Relaxed crystal structures

CaAlBO4 (Pnma), relaxed in r2SCAN:
{"group": "Pbnm", "cell": {"a": 4.364, "b": 10.807, "c": 6.018}, "sites": [["Al", "4a", 0, 0, 0], ["Ca", "4c", 0.9586, 0.2742, 0.25], ["B", "4c", 0.397, 0.0741, 0.25], ["O", "4c", 0.7259, 0.067, 0.25], ["O", "4c", 0.2763, 0.445, 0.25], ["O", "8d", 0.2615, 0.1324, 0.0506]]}

Ca2GaAl3O8 (Pm), relaxed in r2SCAN:
{"group": "Pm", "cell": {"a": 5.617, "b": 3.788, "c": 7.096, "beta": 101.6}, "sites": [["Ca", "1a", 0.231, 0, 0.428], ["Ca", "1b", 0.7696, 0.5, 0.5727], ["Ga", "1a", 0.3466, 0, 0.8669], ["Al", "1b", 0.6562, 0.5, 0.1332], ["Al", "1a", 0.846, 0, 0.8915], ["Al", "1b", 0.1557, 0.5, 0.1162], ["O", "1a", 0.0341, 0, 0.6939], ["O", "1b", 0.9594, 0.5, 0.3062], ["O", "1a", 0.1383, 0, 0.0813], ["O", "1b", 0.8581, 0.5, 0.9278], ["O", "1a", 0.5653, 0, 0.6897], ["O", "1b", 0.4438, 0.5, 0.3088], ["O", "1a", 0.6509, 0, 0.0775], ["O", "1b", 0.3604, 0.5, 0.937]]}

CaAl2O4 (P21/c), no spin, relaxed in r2SCAN:
{"group": "P2_1/c", "cell": {"a": 7.936, "b": 8.604, "c": 10.273, "beta": 94.99}, "sites": [["Ca", "4e", 0.501, 0.2143, 0.1279], ["Ca", "4e", 0.9652, 0.2413, 0.1461], ["Al", "4e", 0.2745, 0.5591, 0.1318], ["Al", "4e", 0.3213, 0.4441, 0.8612], ["Al", "4e", 0.1959, 0.5976, 0.6099], ["Al", "4e", 0.2066, 0.3918, 0.3838], ["O", "4e", 0.2291, 0.5778, 0.9624], ["O", "4e", 0.2853, 0.5654, 0.4607], ["O", "4e", 0.1504, 0.4336, 0.2176], ["O", "4e", 0.2155, 0.4248, 0.7027], ["O", "4e", 0.3491, 0.2576, 0.9274], ["O", "4e", 0.2699, 0.7443, 0.2079], ["O", "4e", 0.4788, 0.4844, 0.1701], ["O", "4e", 0.9885, 0.6578, 0.5612]]}

CaAl2O4 (Pmmn), relaxed in r2SCAN:
{"group": "Pmmn", "origin": 2, "cell": {"a": 10.947, "b": 5.636, "c": 4.89}, "sites": [["Ca", "2a", 0.25, 0.25, 0.5408], ["Ca", "2b", 0.25, 0.75, 0.1388], ["Al", "4c", 0, 0, 0], ["Al", "4f", 0.9896, 0.25, 0.4966], ["O", "8g", 0.0963, 0.0022, 0.3355], ["O", "4f", 0.0851, 0.25, 0.8253], ["O", "4f", 0.9089, 0.25, 0.1639]]}
